Relaxed surfaces of YCu8 (R-3m)

Miller indices refer to the conventional cell with roughly a = 5.0 Å, c = 51.9 Å. A slab's termination, or an adsorbate's site, needn't be the most stable one. Unless it was free, the lattice is the bulk crystal's, which may come from another functional.

A (0001) slab (24 Cu and 3 Y atoms), relaxed in r2SCAN with the first 12 atoms held:
27
Lattice="4.9993 0 0 -2.4997 4.3295 0 0 0 30.1463" pbc="T T F"
Cu 0 0 11.906
Cu 0 2.886 11.913
Y 2.5 1.443 12.225
Cu 0 1.441 13.991
Cu -1.251 3.609 13.991
Cu 1.251 3.609 13.991
Cu 0 0 16.033
Y 2.5 1.443 16.029
Cu 0 2.886 16.024
Cu 0 1.445 18.067
Cu -1.248 3.607 18.067
Cu 1.248 3.607 18.067
Cu -1.228 2.177 7.624
Cu 1.228 2.177 7.624
Cu 0 4.304 7.624
Cu 0 0 7.785
Cu 2.5 1.443 9.514
Cu 0 1.45 9.864
Cu -1.244 3.605 9.864
Cu 1.244 3.605 9.864
Cu 0 0 20.072
Y 2.5 1.443 20.119
Cu 0 2.886 20.074
Cu 0 1.443 22.106
Cu -1.25 3.608 22.106
Cu 1.25 3.608 22.106
Cu 2.5 1.443 22.809

A (10-11) slab (72 Cu and 9 Y atoms), relaxed in r2SCAN with the first 27 atoms held:
81
Lattice="4.9993 0 0 -2.4997 16.8193 0 0 0 27.711" pbc="T T F"
Cu 0 6.543 11.988
Cu 2.5 6.815 11.964
Y 2.5 4.161 12.192
Cu 0 2.402 12.342
Y 2.5 0.371 12.519
Cu -1.25 8.781 12.519
Cu 1.25 8.781 12.519
Cu 2.5 15.16 12.695
Y 0 13.401 12.845
Cu 2.5 11.019 13.049
Cu 0 10.747 13.073
Cu 0 4.596 13.603
Cu 0 0.499 13.956
Cu 1.249 6.729 14.143
Cu 3.751 6.729 14.143
Cu 2.5 13.207 14.31
Cu 1.251 2.588 14.501
Cu 3.748 2.588 14.501
Cu 0 8.967 14.675
Cu 2.5 8.967 14.675
Cu -1.251 15.346 14.849
Cu 1.251 15.346 14.849
Cu 2.5 4.727 15.041
Cu -1.249 11.205 15.208
Cu 1.249 11.205 15.208
Cu 2.5 0.615 15.395
Cu 0 13.338 15.747
Cu 0 6.494 7.624
Cu 2.5 6.204 7.727
Y 0 3.816 7.936
Cu 2.5 2.013 8.12
Cu 1.256 8.406 8.205
Cu 3.743 8.406 8.205
Y 0 0.009 8.281
Cu 0 14.817 8.466
Y 2.5 13.03 8.563
Cu 0 10.579 8.744
Cu 2.5 10.366 8.764
Cu 2.5 4.227 9.303
Cu 2.5 0.125 9.694
Cu 1.245 6.344 9.822
Cu 3.754 6.344 9.822
Cu 0 12.817 9.986
Cu 1.23 2.221 10.184
Cu 3.769 2.221 10.184
Cu 0 8.577 10.365
Cu 2.5 8.586 10.362
Cu -1.268 14.959 10.534
Cu 1.268 14.959 10.534
Cu 0 4.351 10.722
Cu -1.25 10.834 10.89
Cu 1.25 10.834 10.89
Cu 0 0.243 11.081
Cu 2.5 12.956 11.421
Cu 2.5 6.879 16.311
Cu 0 7.177 16.253
Y 0 4.523 16.503
Cu 2.5 2.78 16.665
Cu -1.252 9.141 16.828
Cu 1.252 9.141 16.828
Y 0 0.751 16.853
Cu 0 15.536 17.015
Y 2.5 13.767 17.159
Cu 0 11.443 17.337
Cu 2.5 11.084 17.363
Cu 2.5 5.05 18.135
Cu 1.238 7.206 18.437
Cu 3.761 7.206 18.437
Cu 2.5 0.908 18.46
Cu 1.216 3.004 18.743
Cu 3.783 3.004 18.743
Cu 0 13.608 18.847
Cu 2.5 9.316 19.044
Cu 0 9.412 18.952
Cu 0 5.16 19.118
Cu -1.286 15.714 19.09
Cu 1.286 15.714 19.09
Cu -1.27 11.55 19.419
Cu 1.27 11.55 19.419
Cu 0 1.001 19.518
Cu 2.5 13.665 19.847

A (01-12) slab (72 Cu and 9 Y atoms), relaxed in r2SCAN with the first 29 atoms held:
81
Lattice="4.9993 0 0 0 17.004 0 0 0 28.0234" pbc="T T F"
Cu 0 2.103 11.84
Y 2.5 11.051 11.917
Cu 0 12.79 12.218
Cu 0 6.297 12.562
Cu 2.5 6.297 12.562
Y 2.5 14.799 12.562
Cu 0 16.808 12.906
Y 2.5 1.544 13.208
Cu 0 10.491 13.285
Cu 0 3.899 13.615
Cu 1.251 8.327 13.645
Cu 3.748 8.327 13.645
Cu 2.5 4.169 13.66
Cu 0 14.558 13.985
Cu 1.248 12.423 14.349
Cu 3.751 12.423 14.349
Cu 0 1.606 14.683
Cu 1.25 5.93 14.696
Cu 3.749 5.93 14.696
Cu 2.5 10.253 14.708
Cu 1.251 16.44 15.043
Cu 3.748 16.44 15.043
Cu 2.5 14.305 15.406
Cu 1.249 3.532 15.746
Cu 3.751 3.532 15.746
Cu 0 7.69 15.731
Cu 2.5 7.96 15.776
Cu 2.5 1.368 16.107
Y 0 10.316 16.183
Y 0 11.481 7.831
Cu 2.5 13.437 8.026
Cu 2.5 7.133 8.424
Cu 0 7.306 8.353
Y 0 15.436 8.362
Cu 2.5 0.493 8.721
Y 0 2.319 9.023
Cu 2.5 11.219 9.1
Cu 0 5.025 9.203
Cu 2.5 4.672 9.317
Cu 1.262 9.127 9.352
Cu 3.737 9.127 9.352
Cu 2.5 15.269 9.742
Cu 1.222 13.153 10.068
Cu 3.777 13.153 10.068
Cu 2.5 2.357 10.419
Cu 1.239 6.653 10.425
Cu 3.76 6.653 10.425
Cu 0 10.975 10.503
Cu 1.232 0.177 10.767
Cu 3.767 0.177 10.767
Cu 0 15.046 11.139
Cu 1.238 4.276 11.428
Cu 3.762 4.276 11.428
Cu 2.5 8.417 11.463
Cu 0 8.687 11.508
Cu 2.5 12.044 16.492
Cu 2.5 5.537 16.849
Cu 0 5.585 16.838
Y 0 14.065 16.847
Cu 2.5 16.072 17.172
Y 0 0.863 17.495
Cu 2.5 9.698 17.769
Cu 2.5 3.197 17.863
Cu 0 3.543 17.923
Cu 1.242 7.56 17.855
Cu 3.758 7.56 17.855
Cu 2.5 13.751 18.419
Cu 1.211 11.647 18.545
Cu 3.789 11.647 18.545
Cu 0 9.471 18.885
Cu 2.5 0.778 19.15
Cu 1.283 5.219 19.095
Cu 3.716 5.219 19.095
Cu 1.212 15.686 19.221
Cu 3.787 15.686 19.221
Cu 0 13.565 19.487
Cu 1.225 2.736 19.849
Cu 3.775 2.736 19.849
Cu 0 7.149 19.895
Cu 2.5 7.234 19.875
Cu 0 0.62 20.181

A (10-14) slab (72 Cu and 9 Y atoms), relaxed in r2SCAN with the first 33 atoms held:
81
Lattice="4.9993 0 0 0 17.7237 0 0 0 26.9797" pbc="T T F"
Cu 2.5 0.474 11.12
Cu 1.248 2.632 11.14
Cu 3.751 2.632 11.14
Cu 0 4.838 11.143
Cu 2.5 7.525 11.743
Cu 0 7.267 11.834
Cu 1.25 9.567 11.803
Cu 3.749 9.567 11.803
Cu 2.5 11.867 11.773
Cu 0 11.609 11.863
Cu 0 0.936 12.487
Cu 2.5 14.296 12.464
Cu 1.251 16.502 12.466
Cu 3.748 16.502 12.466
Y 2.5 5.006 12.611
Cu 0 3.336 13.184
Cu 1.249 12.573 13.821
Cu 3.751 12.573 13.821
Cu 0 14.772 13.826
Y 2.5 1.41 13.85
Cu 0 5.772 13.874
Cu 1.249 7.971 13.879
Cu 3.751 7.971 13.879
Cu 0 10.272 13.85
Cu 2.5 10.272 13.85
Cu 0 17.208 14.516
Y 2.5 15.538 15.089
Cu 0 1.884 15.213
Cu 1.251 4.042 15.234
Cu 3.748 4.042 15.234
Cu 2.5 6.248 15.236
Cu 0 8.935 15.837
Cu 0 13.277 15.866
Cu 0 6.259 7.654
Cu 1.279 8.262 7.699
Cu 3.72 8.262 7.699
Cu 2.5 5.984 7.79
Cu 0 10.365 7.825
Cu 2.5 10.443 7.799
Cu 0 12.882 8.44
Cu 1.207 15.114 8.493
Cu 3.792 15.114 8.493
Cu 2.5 17.277 8.538
Y 0 3.665 8.55
Cu 2.5 1.92 9.134
Cu 2.5 13.249 9.488
Cu 2.5 8.903 9.732
Cu 2.5 4.354 9.761
Cu 1.252 6.547 9.798
Cu 3.747 6.547 9.798
Cu 0 8.8 9.788
Cu 1.235 11.151 9.777
Cu 3.764 11.151 9.777
Y 0 17.69 9.784
Cu 2.5 15.752 10.448
Y 0 14.11 10.961
Cu 2.5 8.661 15.947
Cu 1.254 10.985 15.909
Cu 3.745 10.985 15.909
Cu 2.5 13.011 15.98
Cu 0 15.691 16.514
Cu 1.227 0.185 16.583
Cu 3.772 0.185 16.583
Cu 2.5 2.338 16.554
Y 0 6.404 16.693
Cu 2.5 4.781 17.236
Y 0 2.805 17.931
Cu 1.237 9.506 17.943
Cu 3.763 9.506 17.943
Cu 0 11.789 17.915
Cu 1.259 14.019 17.893
Cu 3.74 14.019 17.893
Cu 2.5 16.165 17.886
Cu 2.5 11.717 18.025
Cu 2.5 7.341 18.155
Cu 2.5 0.868 18.577
Y 0 16.727 19.043
Cu 2.5 3.265 19.145
Cu 0 7.643 19.074
Cu 1.213 5.439 19.17
Cu 3.787 5.439 19.17
